Relaxed structures from a DFT study of RuO4 adsorbed on Ir(111), with a quarter layer of O in fcc hollows (2×2)

They can include metastable forms and reference structures, such as a clean host or a free molecule. Learned potentials proposed many of the starting structures, and made any amorphous part.

A slab (Ir64O8Ru), relaxed in rev-vdW-DF2 with the first 32 atoms held:
73
Lattice="10.9141 0 0 -5.4571 9.4519 0 0 0 25.1625" pbc="T T F"
Ir 0 1.575 5.032
Ir 2.729 1.575 5.032
Ir 5.457 1.575 5.032
Ir 8.186 1.575 5.032
Ir -1.364 3.938 5.032
Ir 1.364 3.938 5.032
Ir 4.092 3.938 5.032
Ir 6.821 3.938 5.032
Ir -2.729 6.302 5.032
Ir 0 6.302 5.032
Ir 2.729 6.302 5.032
Ir 5.457 6.302 5.032
Ir -4.092 8.664 5.032
Ir -1.364 8.664 5.032
Ir 1.364 8.664 5.032
Ir 4.092 8.664 5.032
Ir 1.364 0.788 7.26
Ir 4.092 0.788 7.26
Ir 6.821 0.788 7.26
Ir 9.55 0.788 7.26
Ir 0 3.15 7.26
Ir 2.729 3.15 7.26
Ir 5.457 3.15 7.26
Ir 8.186 3.15 7.26
Ir -1.364 5.514 7.26
Ir 1.364 5.514 7.26
Ir 4.092 5.514 7.26
Ir 6.821 5.514 7.26
Ir -2.729 7.877 7.26
Ir 0 7.877 7.26
Ir 2.729 7.877 7.26
Ir 5.457 7.877 7.26
Ir 2.725 0.002 9.426
Ir 5.46 0 9.428
Ir 9.546 2.366 9.432
Ir 0.002 4.725 9.429
Ir 2.728 9.449 9.435
Ir -0.001 0.01 9.459
Ir 1.368 2.352 9.461
Ir 4.095 2.389 9.467
Ir 6.819 2.363 9.453
Ir -2.714 4.715 9.451
Ir 2.739 4.722 9.492
Ir 5.458 4.737 9.495
Ir -1.378 7.097 9.452
Ir 1.377 7.082 9.452
Ir 4.098 7.088 9.493
Ir 6.807 7.081 9.465
Ir 1.349 3.932 11.635
Ir -0.037 6.352 11.609
Ir 1.345 8.645 11.616
Ir -4.08 8.69 11.627
Ir 2.733 1.561 11.679
Ir 5.501 1.582 11.696
Ir 8.111 1.576 11.708
Ir 6.86 3.81 11.686
Ir -1.337 3.95 11.683
Ir 4.081 3.953 11.732
Ir -2.646 6.346 11.69
Ir 2.664 6.301 11.69
Ir -1.381 8.623 11.694
Ir 4.07 8.653 11.675
Ir 0.067 1.561 11.775
Ir 5.41 6.405 11.804
O 6.915 5.418 12.858
O 4.124 0.781 12.967
O 9.472 0.776 12.962
O 0.017 3.223 13.02
O 4.137 4 13.696
O 2.402 6.289 13.689
O 5.059 6.935 13.736
Ru 3.934 5.674 14.453
O 4.025 5.578 16.133

A slab (Ir64O8Ru), relaxed in vdW-DF2 with the first 32 atoms held:
73
Lattice="11.2731 0 0 -5.6365 9.7628 0 0 0 25.99" pbc="T T F"
Ir 0 1.627 5.198
Ir 2.818 1.627 5.198
Ir 5.637 1.627 5.198
Ir 8.455 1.627 5.198
Ir -1.409 4.068 5.198
Ir 1.409 4.068 5.198
Ir 4.227 4.068 5.198
Ir 7.045 4.068 5.198
Ir -2.818 6.509 5.198
Ir 0 6.509 5.198
Ir 2.818 6.509 5.198
Ir 5.637 6.509 5.198
Ir -4.227 8.949 5.198
Ir -1.409 8.949 5.198
Ir 1.409 8.949 5.198
Ir 4.227 8.949 5.198
Ir 1.409 0.814 7.499
Ir 4.227 0.814 7.499
Ir 7.045 0.814 7.499
Ir 9.864 0.814 7.499
Ir 0 3.254 7.499
Ir 2.818 3.254 7.499
Ir 5.637 3.254 7.499
Ir 8.455 3.254 7.499
Ir -1.409 5.695 7.499
Ir 1.409 5.695 7.499
Ir 4.227 5.695 7.499
Ir 7.045 5.695 7.499
Ir -2.818 8.136 7.499
Ir 0 8.136 7.499
Ir 2.818 8.136 7.499
Ir 5.637 8.136 7.499
Ir 2.811 0.005 9.727
Ir 5.639 0.001 9.722
Ir 9.858 2.447 9.732
Ir -0.001 4.88 9.726
Ir 2.821 9.76 9.73
Ir 0.002 0.013 9.764
Ir 1.415 2.43 9.766
Ir 7.042 2.439 9.762
Ir 4.228 2.468 9.775
Ir -2.806 4.869 9.761
Ir 2.832 4.874 9.799
Ir 5.63 4.894 9.809
Ir -1.432 7.336 9.752
Ir 1.429 7.312 9.753
Ir 4.23 7.325 9.808
Ir 7.021 7.309 9.783
Ir 1.404 4.07 12.013
Ir -0.031 6.58 11.98
Ir 1.388 8.924 11.987
Ir -4.218 8.975 12.003
Ir 2.801 1.621 12.078
Ir 5.706 1.634 12.103
Ir 8.348 1.625 12.118
Ir 7.08 3.877 12.075
Ir -1.39 4.087 12.07
Ir 4.211 4.091 12.121
Ir 2.743 6.51 12.081
Ir -2.671 6.59 12.081
Ir -1.417 8.882 12.096
Ir 4.188 8.925 12.055
Ir 0.108 1.605 12.192
Ir 5.536 6.651 12.213
O 7.153 5.601 13.114
O 4.259 0.804 13.33
O 9.777 0.799 13.326
O 0.01 3.348 13.405
O 4.252 4.141 14.133
O 2.506 6.476 14.133
O 5.25 6.985 14.257
Ru 4.012 5.805 14.993
O 4.005 5.667 16.694
